Relaxed structures from a DFT study of a neutral As atom on Si's site in Cl-covered Si(001)-2×1

They can include metastable forms and reference structures, such as a clean host or a free molecule. Learned potentials proposed many of the starting structures, and made any amorphous part.

A slab (AsCl16H32Si223, net moment 1 μB), relaxed in r2SCAN+rVV10 with the first 64 atoms held:
272
Lattice="15.3748 0 0 0 15.3748 0 0 0 32.5" pbc="T T F"
H 1.133 1.922 6
H 2.711 1.922 6
H 4.977 1.922 6
H 6.554 1.922 6
H 8.82 1.922 6
H 10.398 1.922 6
H 12.664 1.922 6
H 14.242 1.922 6
H 1.133 5.766 6
H 2.711 5.766 6
H 4.977 5.766 6
H 6.554 5.766 6
H 8.82 5.766 6
H 10.398 5.766 6
H 12.664 5.766 6
H 14.242 5.766 6
H 1.133 9.609 6
H 2.711 9.609 6
H 4.977 9.609 6
H 6.554 9.609 6
H 8.82 9.609 6
H 10.398 9.609 6
H 12.664 9.609 6
H 14.242 9.609 6
H 1.133 13.453 6
H 2.711 13.453 6
H 4.977 13.453 6
H 6.554 13.453 6
H 8.82 13.453 6
H 10.398 13.453 6
H 12.664 13.453 6
H 14.242 13.453 6
Si 0 1.922 6.968
Si 3.844 1.922 6.968
Si 7.687 1.922 6.968
Si 11.531 1.922 6.968
Si 0 5.766 6.968
Si 3.844 5.766 6.968
Si 7.687 5.766 6.968
Si 11.531 5.766 6.968
Si 0 9.609 6.968
Si 3.844 9.609 6.968
Si 7.687 9.609 6.968
Si 11.531 9.609 6.968
Si 0 13.453 6.968
Si 3.844 13.453 6.968
Si 7.687 13.453 6.968
Si 11.531 13.453 6.968
Si 0 0 8.327
Si 3.844 0 8.327
Si 7.687 0 8.327
Si 11.531 0 8.327
Si 0 3.844 8.327
Si 3.844 3.844 8.327
Si 7.687 3.844 8.327
Si 11.531 3.844 8.327
Si 0 7.687 8.327
Si 3.844 7.687 8.327
Si 7.687 7.687 8.327
Si 11.531 7.687 8.327
Si 0 11.531 8.327
Si 3.844 11.531 8.327
Si 7.687 11.531 8.327
Si 11.531 11.531 8.327
Si 1.922 0 9.681
Si 5.766 0 9.687
Si 9.609 0 9.681
Si 13.453 0 9.687
Si 1.922 3.844 9.681
Si 5.766 3.844 9.687
Si 9.609 3.844 9.681
Si 13.453 3.843 9.687
Si 1.922 7.688 9.681
Si 5.766 7.688 9.687
Si 9.609 7.687 9.681
Si 13.453 7.688 9.687
Si 1.922 11.531 9.681
Si 5.766 11.531 9.687
Si 9.609 11.531 9.681
Si 13.453 11.531 9.687
Si 1.922 1.922 11.038
Si 5.766 1.922 11.048
Si 9.609 1.922 11.038
Si 13.453 1.922 11.048
Si 1.922 5.765 11.037
Si 5.765 5.766 11.047
Si 9.609 5.766 11.037
Si 13.453 5.765 11.047
Si 1.922 9.61 11.038
Si 5.765 9.609 11.048
Si 9.609 9.609 11.038
Si 13.453 9.609 11.048
Si 1.922 13.453 11.037
Si 5.766 13.453 11.048
Si 9.609 13.453 11.038
Si 13.453 13.453 11.048
Si 0.006 1.921 12.402
Si 3.838 1.922 12.402
Si 7.694 1.922 12.402
Si 11.525 1.922 12.402
Si 0.006 5.765 12.402
Si 3.838 5.766 12.402
Si 7.693 5.766 12.401
Si 11.526 5.766 12.401
Si 0.006 9.609 12.402
Si 3.837 9.61 12.402
Si 7.694 9.609 12.402
Si 11.525 9.609 12.402
Si 0.006 13.452 12.401
Si 3.838 13.453 12.401
Si 7.693 13.453 12.402
Si 11.525 13.453 12.402
Si 0.01 -0.001 13.76
Si 3.835 0 13.761
Si 7.697 0 13.761
Si 11.522 0 13.761
Si 0.01 3.843 13.76
Si 3.834 3.844 13.76
Si 7.697 3.844 13.759
Si 11.522 3.844 13.76
Si 0.01 7.687 13.76
Si 3.834 7.688 13.76
Si 7.697 7.687 13.76
Si 11.522 7.687 13.759
Si 0.008 11.531 13.761
Si 3.834 11.532 13.76
Si 7.697 11.531 13.761
Si 11.521 11.531 13.761
Si 1.922 0 15.138
Si 5.767 0 15.1
Si 9.609 0 15.14
Si 13.453 -0.001 15.099
Si 1.922 3.843 15.139
Si 5.766 3.844 15.098
Si 9.609 3.843 15.137
Si 13.452 3.843 15.099
Si 1.922 7.688 15.139
Si 5.766 7.688 15.099
Si 9.609 7.688 15.137
Si 13.453 7.688 15.098
Si 1.922 11.532 15.138
Si 5.765 11.532 15.099
Si 9.609 11.531 15.14
Si 13.452 11.531 15.1
Si 5.764 5.766 16.448
Si 13.455 5.765 16.448
Si 1.922 1.921 16.505
Si 5.765 1.923 16.45
Si 9.61 1.923 16.507
Si 13.454 1.921 16.45
Si 1.922 5.765 16.506
Si 9.609 5.766 16.505
Si 1.922 9.61 16.505
Si 5.764 9.61 16.45
Si 9.609 9.608 16.507
Si 13.453 9.608 16.451
Si 1.922 13.453 16.505
Si 5.765 13.453 16.451
Si 9.609 13.453 16.509
Si 13.453 13.453 16.451
Si 3.873 1.921 17.836
Si 7.661 1.918 17.839
Si 11.558 1.918 17.838
Si 15.347 1.919 17.836
Si 3.874 5.766 17.837
Si 7.656 5.766 17.833
Si 11.563 5.766 17.834
Si 15.344 5.765 17.837
Si 3.872 9.612 17.836
Si 7.66 9.613 17.838
Si 11.557 9.614 17.839
Si 15.346 9.61 17.836
Si 3.874 13.453 17.836
Si 7.656 13.453 17.838
Si 11.562 13.453 17.839
Si 15.345 13.452 17.836
Si 3.887 -0.001 19.196
Si 11.576 -0.001 19.2
Si 3.886 3.844 19.194
Si 7.631 3.845 19.191
Si 11.592 3.846 19.189
Si 15.334 3.841 19.193
Si 3.885 7.69 19.193
Si 7.627 7.685 19.189
Si 11.587 7.686 19.191
Si 15.333 7.687 19.194
Si 3.888 11.533 19.196
Si 7.643 11.532 19.2
Si 11.576 11.533 19.2
Si 15.332 11.532 19.196
Si 7.642 15.373 19.2
Si 15.331 15.372 19.196
Si 9.614 3.767 20.423
Si 9.605 7.764 20.422
Si 1.921 -0.001 20.462
Si 1.923 3.842 20.463
Si 1.921 7.689 20.463
Si 1.923 11.532 20.462
Si 9.61 11.539 20.463
Si 9.608 15.367 20.463
Si 5.76 3.839 20.643
Si 13.458 3.84 20.642
Si 5.761 7.691 20.642
Si 13.459 7.692 20.643
Si 5.762 11.536 20.644
Si 13.455 11.536 20.644
Si 5.764 15.37 20.644
Si 13.456 15.369 20.644
Si 1.922 1.92 21.789
Si 9.611 1.902 21.801
Si 1.922 5.765 21.788
As 9.609 5.765 21.76
Si 1.922 9.611 21.789
Si 9.608 9.629 21.801
Si 1.922 13.453 21.791
Si 9.609 13.453 21.798
Si 5.762 1.917 22.035
Si 13.458 1.917 22.034
Si 5.761 5.766 22.02
Si 13.458 5.765 22.02
Si 5.761 9.614 22.034
Si 13.457 9.614 22.035
Si 5.764 13.453 22.04
Si 13.454 13.452 22.04
Si 0.098 1.92 23.279
Si 3.746 1.919 23.279
Si 7.78 1.909 23.274
Si 11.441 1.908 23.275
Si 0.094 5.766 23.282
Si 3.75 5.764 23.282
Si 7.754 5.768 23.308
Si 11.464 5.763 23.307
Si 0.098 9.611 23.279
Si 3.746 9.611 23.279
Si 7.778 9.623 23.275
Si 11.439 9.622 23.274
Si 0.097 13.453 23.281
Si 3.747 13.452 23.281
Si 7.782 13.455 23.282
Si 11.437 13.451 23.282
Si 0.714 -0.001 24.495
Si 3.13 -0.001 24.495
Si 0.714 3.842 24.492
Si 3.131 3.841 24.492
Si 8.41 3.823 24.47
Si 10.813 3.82 24.473
Si 0.714 7.689 24.492
Si 3.131 7.689 24.492
Si 8.406 7.711 24.473
Si 10.809 7.708 24.47
Si 0.715 11.532 24.495
Si 3.131 11.532 24.495
Si 8.402 11.537 24.492
Si 10.815 11.534 24.492
Si 8.404 15.372 24.492
Si 10.818 15.369 24.492
Cl 0.004 0.002 26.428
Cl 3.838 0 26.428
Cl 7.694 0.011 26.425
Cl 11.525 0.005 26.426
Cl 0.011 3.844 26.427
Cl 3.837 3.842 26.427
Cl 7.69 3.872 26.398
Cl 11.535 3.867 26.401
Cl 0.007 7.689 26.426
Cl 3.836 7.687 26.426
Cl 7.686 7.663 26.401
Cl 11.529 7.659 26.398
Cl 0.007 11.531 26.429
Cl 3.84 11.529 26.428
Cl 7.695 11.526 26.427
Cl 11.527 11.52 26.424

A slab (AsCl16H32Si223, net moment 0.8 μB), relaxed in r2SCAN+rVV10 with the first 64 atoms held:
272
Lattice="15.3748 0 0 0 15.3748 0 0 0 32.5" pbc="T T F"
H 1.133 1.922 6
H 2.711 1.922 6
H 4.977 1.922 6
H 6.554 1.922 6
H 8.82 1.922 6
H 10.398 1.922 6
H 12.664 1.922 6
H 14.242 1.922 6
H 1.133 5.766 6
H 2.711 5.766 6
H 4.977 5.766 6
H 6.554 5.766 6
H 8.82 5.766 6
H 10.398 5.766 6
H 12.664 5.766 6
H 14.242 5.766 6
H 1.133 9.609 6
H 2.711 9.609 6
H 4.977 9.609 6
H 6.554 9.609 6
H 8.82 9.609 6
H 10.398 9.609 6
H 12.664 9.609 6
H 14.242 9.609 6
H 1.133 13.453 6
H 2.711 13.453 6
H 4.977 13.453 6
H 6.554 13.453 6
H 8.82 13.453 6
H 10.398 13.453 6
H 12.664 13.453 6
H 14.242 13.453 6
Si 0 1.922 6.968
Si 3.844 1.922 6.968
Si 7.687 1.922 6.968
Si 11.531 1.922 6.968
Si 0 5.766 6.968
Si 3.844 5.766 6.968
Si 7.687 5.766 6.968
Si 11.531 5.766 6.968
Si 0 9.609 6.968
Si 3.844 9.609 6.968
Si 7.687 9.609 6.968
Si 11.531 9.609 6.968
Si 0 13.453 6.968
Si 3.844 13.453 6.968
Si 7.687 13.453 6.968
Si 11.531 13.453 6.968
Si 0 0 8.327
Si 3.844 0 8.327
Si 7.687 0 8.327
Si 11.531 0 8.327
Si 0 3.844 8.327
Si 3.844 3.844 8.327
Si 7.687 3.844 8.327
Si 11.531 3.844 8.327
Si 0 7.687 8.327
Si 3.844 7.687 8.327
Si 7.687 7.687 8.327
Si 11.531 7.687 8.327
Si 0 11.531 8.327
Si 3.844 11.531 8.327
Si 7.687 11.531 8.327
Si 11.531 11.531 8.327
Si 1.921 0 9.681
Si 5.766 0 9.686
Si 9.61 0 9.681
Si 13.453 0 9.686
Si 1.922 3.843 9.681
Si 5.766 3.843 9.687
Si 9.609 3.843 9.681
Si 13.453 3.844 9.687
Si 1.922 7.687 9.681
Si 5.766 7.687 9.687
Si 9.609 7.687 9.681
Si 13.453 7.687 9.687
Si 1.922 11.532 9.681
Si 5.766 11.532 9.687
Si 9.609 11.531 9.681
Si 13.453 11.531 9.687
Si 1.921 1.922 11.038
Si 5.766 1.921 11.048
Si 9.61 1.921 11.038
Si 13.453 1.922 11.047
Si 1.921 5.765 11.038
Si 5.766 5.765 11.048
Si 9.61 5.766 11.038
Si 13.453 5.766 11.048
Si 1.921 9.609 11.038
Si 5.766 9.61 11.048
Si 9.61 9.609 11.038
Si 13.453 9.609 11.048
Si 1.921 13.454 11.038
Si 5.765 13.454 11.048
Si 9.61 13.453 11.038
Si 13.453 13.453 11.047
Si 0.005 1.922 12.402
Si 3.837 1.921 12.401
Si 7.694 1.921 12.402
Si 11.526 1.922 12.402
Si 0.006 5.765 12.403
Si 3.838 5.765 12.401
Si 7.694 5.765 12.401
Si 11.525 5.766 12.402
Si 0.006 9.609 12.402
Si 3.837 9.61 12.401
Si 7.693 9.61 12.401
Si 11.525 9.609 12.403
Si 0.005 13.453 12.402
Si 3.837 13.454 12.401
Si 7.694 13.454 12.401
Si 11.526 13.453 12.402
Si 0.009 0 13.761
Si 3.834 0 13.76
Si 7.697 0 13.761
Si 11.522 0 13.761
Si 0.009 3.844 13.761
Si 3.833 3.843 13.758
Si 7.699 3.843 13.759
Si 11.523 3.844 13.76
Si 0.009 7.687 13.761
Si 3.833 7.688 13.758
Si 7.698 7.687 13.758
Si 11.522 7.688 13.761
Si 0.008 11.531 13.76
Si 3.832 11.532 13.759
Si 7.698 11.532 13.758
Si 11.522 11.531 13.761
Si 1.921 0 15.14
Si 5.765 0 15.098
Si 9.61 0 15.14
Si 13.453 0 15.1
Si 1.923 3.842 15.139
Si 5.766 3.839 15.095
Si 9.61 3.842 15.139
Si 13.453 3.843 15.101
Si 1.923 7.688 15.14
Si 5.766 7.687 15.095
Si 9.608 7.687 15.14
Si 13.453 7.687 15.102
Si 1.921 11.533 15.139
Si 5.765 11.536 15.095
Si 9.608 11.533 15.139
Si 13.453 11.532 15.101
Si 5.766 5.762 16.443
Si 5.766 9.613 16.443
Si 1.921 1.921 16.509
Si 5.766 1.922 16.451
Si 9.611 1.92 16.509
Si 13.453 1.922 16.452
Si 1.918 5.767 16.509
Si 9.614 5.767 16.509
Si 13.453 5.765 16.453
Si 1.917 9.608 16.509
Si 9.613 9.608 16.509
Si 13.453 9.61 16.453
Si 1.92 13.455 16.509
Si 5.765 13.453 16.451
Si 9.61 13.454 16.509
Si 13.453 13.453 16.452
Si 3.874 1.92 17.838
Si 7.658 1.918 17.837
Si 11.563 1.921 17.841
Si 15.344 1.921 17.841
Si 3.879 5.749 17.831
Si 7.654 5.746 17.829
Si 11.563 5.764 17.843
Si 15.344 5.764 17.843
Si 3.877 9.629 17.829
Si 7.653 9.626 17.83
Si 11.562 9.611 17.843
Si 15.343 9.611 17.843
Si 3.873 13.458 17.837
Si 7.657 13.455 17.838
Si 11.562 13.454 17.841
Si 15.343 13.454 17.841
Si 3.829 7.69 19.147
Si 7.703 7.685 19.146
Si 3.887 0.002 19.2
Si 7.644 -0.001 19.2
Si 11.577 0 19.201
Si 15.329 0 19.201
Si 3.885 3.838 19.2
Si 7.647 3.836 19.198
Si 11.579 3.842 19.202
Si 15.327 3.842 19.201
Si 11.578 7.687 19.198
Si 15.328 7.687 19.198
Si 3.885 11.539 19.198
Si 7.646 11.537 19.2
Si 11.578 11.533 19.201
Si 15.327 11.533 19.201
Si 1.921 0.001 20.466
Si 9.61 -0.001 20.466
Si 1.919 3.841 20.468
Si 9.612 3.84 20.467
Si 1.912 7.689 20.48
Si 9.619 7.686 20.479
Si 1.919 11.535 20.467
Si 9.612 11.534 20.467
Si 5.766 0 20.645
Si 5.766 3.835 20.64
As 5.766 7.687 20.646
Si 5.765 11.54 20.64
Si 13.453 0 20.654
Si 13.453 3.842 20.655
Si 13.453 7.687 20.657
Si 13.453 11.532 20.655
Si 1.921 1.921 21.797
Si 9.611 1.919 21.797
Si 1.917 5.762 21.796
Si 9.615 5.761 21.798
Si 1.916 9.615 21.797
Si 9.614 9.613 21.796
Si 1.92 13.455 21.797
Si 9.61 13.454 21.797
Si 5.767 1.922 22.049
Si 13.453 1.921 22.048
Si 13.454 5.764 22.047
Si 13.452 9.611 22.047
Si 5.764 13.453 22.049
Si 13.453 13.453 22.048
Si 5.766 5.708 22.092
Si 5.765 9.666 22.091
Si 0.097 1.922 23.288
Si 3.747 1.92 23.285
Si 7.785 1.92 23.285
Si 11.435 1.919 23.288
Si 0.096 5.767 23.291
Si 3.732 5.77 23.293
Si 7.8 5.769 23.295
Si 11.437 5.763 23.291
Si 0.095 9.612 23.291
Si 3.731 9.606 23.294
Si 7.799 9.605 23.293
Si 11.435 9.608 23.29
Si 0.097 13.455 23.288
Si 3.746 13.454 23.285
Si 7.784 13.455 23.285
Si 11.434 13.452 23.287
Si 0.714 0.001 24.504
Si 3.13 0 24.503
Si 8.402 0 24.503
Si 0.713 3.844 24.505
Si 3.131 3.837 24.503
Si 8.403 3.837 24.504
Si 10.82 3.84 24.505
Si 0.709 7.689 24.508
Si 3.124 7.688 24.514
Si 8.408 7.688 24.513
Si 10.823 7.686 24.508
Si 0.711 11.534 24.506
Si 3.128 11.538 24.504
Si 8.401 11.538 24.503
Si 10.818 11.531 24.505
Si 10.818 15.373 24.504
Cl 0.008 0.003 26.438
Cl 3.841 -0.001 26.435
Cl 7.691 0.001 26.435
Cl 0.009 3.849 26.44
Cl 3.844 3.848 26.434
Cl 11.525 3.842 26.44
Cl 7.69 3.85 26.435
Cl 0 7.69 26.442
Cl 3.845 7.687 26.441
Cl 7.689 7.689 26.441
Cl 11.532 7.685 26.442
Cl 0.007 11.533 26.441
Cl 3.842 11.525 26.435
Cl 7.688 11.527 26.434
Cl 11.524 11.526 26.44
Cl 11.525 15.372 26.438

A slab (AsCl16H32Si223, net moment 0.7 μB), relaxed in r2SCAN+rVV10 with the first 64 atoms held:
272
Lattice="15.3748 0 0 0 15.3748 0 0 0 32.5" pbc="T T F"
H 1.133 1.922 6
H 2.711 1.922 6
H 4.977 1.922 6
H 6.554 1.922 6
H 8.82 1.922 6
H 10.398 1.922 6
H 12.664 1.922 6
H 14.242 1.922 6
H 1.133 5.766 6
H 2.711 5.766 6
H 4.977 5.766 6
H 6.554 5.766 6
H 8.82 5.766 6
H 10.398 5.766 6
H 12.664 5.766 6
H 14.242 5.766 6
H 1.133 9.609 6
H 2.711 9.609 6
H 4.977 9.609 6
H 6.554 9.609 6
H 8.82 9.609 6
H 10.398 9.609 6
H 12.664 9.609 6
H 14.242 9.609 6
H 1.133 13.453 6
H 2.711 13.453 6
H 4.977 13.453 6
H 6.554 13.453 6
H 8.82 13.453 6
H 10.398 13.453 6
H 12.664 13.453 6
H 14.242 13.453 6
Si 0 1.922 6.968
Si 3.844 1.922 6.968
Si 7.687 1.922 6.968
Si 11.531 1.922 6.968
Si 0 5.766 6.968
Si 3.844 5.766 6.968
Si 7.687 5.766 6.968
Si 11.531 5.766 6.968
Si 0 9.609 6.968
Si 3.844 9.609 6.968
Si 7.687 9.609 6.968
Si 11.531 9.609 6.968
Si 0 13.453 6.968
Si 3.844 13.453 6.968
Si 7.687 13.453 6.968
Si 11.531 13.453 6.968
Si 0 0 8.327
Si 3.844 0 8.327
Si 7.687 0 8.327
Si 11.531 0 8.327
Si 0 3.844 8.327
Si 3.844 3.844 8.327
Si 7.687 3.844 8.327
Si 11.531 3.844 8.327
Si 0 7.687 8.327
Si 3.844 7.687 8.327
Si 7.687 7.687 8.327
Si 11.531 7.687 8.327
Si 0 11.531 8.327
Si 3.844 11.531 8.327
Si 7.687 11.531 8.327
Si 11.531 11.531 8.327
Si 1.922 0 9.681
Si 5.765 0 9.686
Si 9.609 0 9.681
Si 13.453 0 9.686
Si 1.922 3.844 9.681
Si 5.765 3.844 9.686
Si 9.609 3.843 9.681
Si 13.453 3.843 9.687
Si 1.922 7.687 9.681
Si 5.766 7.687 9.687
Si 9.609 7.687 9.681
Si 13.453 7.687 9.687
Si 1.922 11.531 9.681
Si 5.765 11.532 9.687
Si 9.609 11.532 9.681
Si 13.453 11.531 9.686
Si 1.922 1.922 11.038
Si 5.765 1.922 11.048
Si 9.609 1.922 11.038
Si 13.454 1.921 11.048
Si 1.922 5.766 11.038
Si 5.765 5.766 11.048
Si 9.609 5.765 11.037
Si 13.453 5.765 11.048
Si 1.922 9.609 11.038
Si 5.765 9.609 11.048
Si 9.609 9.61 11.037
Si 13.453 9.609 11.048
Si 1.922 13.453 11.038
Si 5.765 13.454 11.048
Si 9.609 13.453 11.038
Si 13.453 13.453 11.048
Si 0.007 1.922 12.403
Si 3.838 1.923 12.403
Si 7.693 1.921 12.402
Si 11.526 1.921 12.401
Si 0.006 5.765 12.402
Si 3.838 5.766 12.402
Si 7.694 5.765 12.401
Si 11.525 5.765 12.401
Si 0.006 9.609 12.402
Si 3.838 9.609 12.402
Si 7.694 9.61 12.401
Si 11.525 9.61 12.401
Si 0.006 13.452 12.403
Si 3.837 13.453 12.403
Si 7.693 13.454 12.401
Si 11.525 13.453 12.402
Si 0.01 0 13.76
Si 3.833 0 13.76
Si 7.697 0 13.76
Si 11.521 0 13.76
Si 0.01 3.844 13.761
Si 3.834 3.845 13.761
Si 7.697 3.843 13.759
Si 11.523 3.843 13.758
Si 0.01 7.687 13.761
Si 3.834 7.687 13.761
Si 7.697 7.688 13.758
Si 11.522 7.687 13.758
Si 0.009 11.53 13.762
Si 3.834 11.531 13.761
Si 7.696 11.532 13.758
Si 11.522 11.532 13.759
Si 1.922 0 15.14
Si 5.765 0 15.098
Si 9.609 0 15.138
Si 13.453 0 15.098
Si 1.922 3.843 15.141
Si 5.767 3.843 15.099
Si 9.61 3.839 15.136
Si 13.452 3.842 15.099
Si 1.922 7.687 15.142
Si 5.767 7.688 15.099
Si 9.609 7.687 15.136
Si 13.452 7.687 15.099
Si 1.922 11.532 15.141
Si 5.766 11.533 15.099
Si 9.608 11.536 15.136
Si 13.451 11.532 15.099
Si 1.922 1.922 16.509
Si 5.764 1.921 16.451
Si 9.609 1.922 16.509
Si 13.454 1.92 16.451
Si 1.923 5.765 16.509
Si 5.763 5.768 16.452
Si 9.61 5.763 16.502
Si 13.458 5.767 16.451
Si 1.921 9.61 16.509
Si 5.761 9.607 16.451
Si 9.609 9.612 16.501
Si 13.456 9.607 16.452
Si 1.922 13.453 16.509
Si 5.764 13.455 16.451
Si 9.609 13.453 16.509
Si 13.454 13.454 16.451
Si 3.874 1.922 17.84
Si 7.656 1.917 17.837
Si 11.563 1.918 17.837
Si 15.345 1.92 17.84
Si 7.663 5.749 17.833
Si 11.558 5.75 17.832
Si 3.874 5.764 17.842
Si 15.346 5.762 17.841
Si 3.873 9.613 17.841
Si 7.661 9.625 17.832
Si 11.556 9.626 17.833
Si 15.344 9.61 17.842
Si 3.874 13.455 17.84
Si 7.656 13.457 17.836
Si 11.562 13.458 17.837
Si 15.345 13.453 17.84
Si 3.888 0.001 19.2
Si 7.64 0 19.2
Si 11.578 0 19.2
Si 15.331 -0.001 19.2
Si 3.887 3.843 19.2
Si 7.636 3.835 19.198
Si 11.583 3.838 19.198
Si 15.333 3.84 19.2
Si 3.887 7.689 19.195
Si 7.584 7.688 19.158
Si 11.635 7.687 19.159
Si 15.331 7.686 19.195
Si 3.886 11.535 19.2
Si 7.635 11.537 19.197
Si 11.582 11.54 19.198
Si 15.332 11.532 19.2
Si 9.61 3.832 20.449
Si 9.609 11.543 20.449
Si 1.922 0 20.467
Si 9.609 0 20.461
Si 1.922 3.842 20.47
Si 1.922 7.687 20.474
As 9.609 7.687 20.462
Si 1.921 11.533 20.47
Si 5.764 0 20.649
Si 13.455 0 20.649
Si 5.762 3.84 20.65
Si 13.457 11.535 20.65
Si 13.457 3.84 20.65
Si 5.754 7.689 20.665
Si 13.464 7.686 20.665
Si 5.762 11.535 20.65
Si 1.923 1.921 21.797
Si 9.61 1.924 21.798
Si 9.61 5.709 21.829
Si 1.922 5.763 21.797
Si 1.922 9.612 21.797
Si 9.609 9.666 21.828
Si 1.921 13.454 21.797
Si 9.608 13.451 21.798
Si 5.763 1.919 22.045
Si 13.457 1.919 22.045
Si 5.757 5.761 22.044
Si 13.462 5.76 22.046
Si 5.757 9.615 22.046
Si 13.462 9.614 22.044
Si 5.762 13.456 22.045
Si 13.456 13.455 22.044
Si 0.098 1.922 23.287
Si 3.747 1.92 23.287
Si 7.782 1.923 23.283
Si 11.438 1.92 23.282
Si 0.101 5.765 23.291
Si 3.743 5.764 23.291
Si 7.771 5.772 23.288
Si 11.448 5.767 23.29
Si 0.101 9.611 23.292
Si 3.743 9.61 23.291
Si 7.771 9.608 23.29
Si 11.448 9.603 23.287
Si 0.097 13.455 23.287
Si 3.746 13.453 23.287
Si 7.781 13.455 23.282
Si 11.437 13.452 23.283
Si 0.714 0.001 24.503
Si 3.131 -0.001 24.503
Si 8.402 0.002 24.498
Si 10.817 -0.001 24.498
Si 0.715 3.841 24.505
Si 3.131 3.84 24.505
Si 8.403 3.844 24.493
Si 10.815 3.84 24.493
Si 0.714 7.688 24.506
Si 3.131 7.687 24.506
Si 8.402 7.689 24.503
Si 10.818 7.686 24.503
Si 0.713 11.535 24.505
Si 3.129 11.534 24.505
Si 8.405 11.535 24.493
Si 10.816 11.532 24.493
Cl 0.006 0.002 26.437
Cl 7.695 0.001 26.431
Cl 0.005 3.844 26.438
Cl 3.841 3.841 26.438
Cl 7.688 3.866 26.425
Cl 11.529 3.855 26.425
Cl 0.003 7.688 26.438
Cl 3.842 7.687 26.438
Cl 7.697 7.689 26.435
Cl 11.524 7.686 26.435
Cl 0.004 11.534 26.438
Cl 3.84 11.53 26.438
Cl 7.691 11.519 26.425
Cl 11.532 11.508 26.425
Cl 3.839 15.373 26.437
Cl 11.525 15.373 26.431
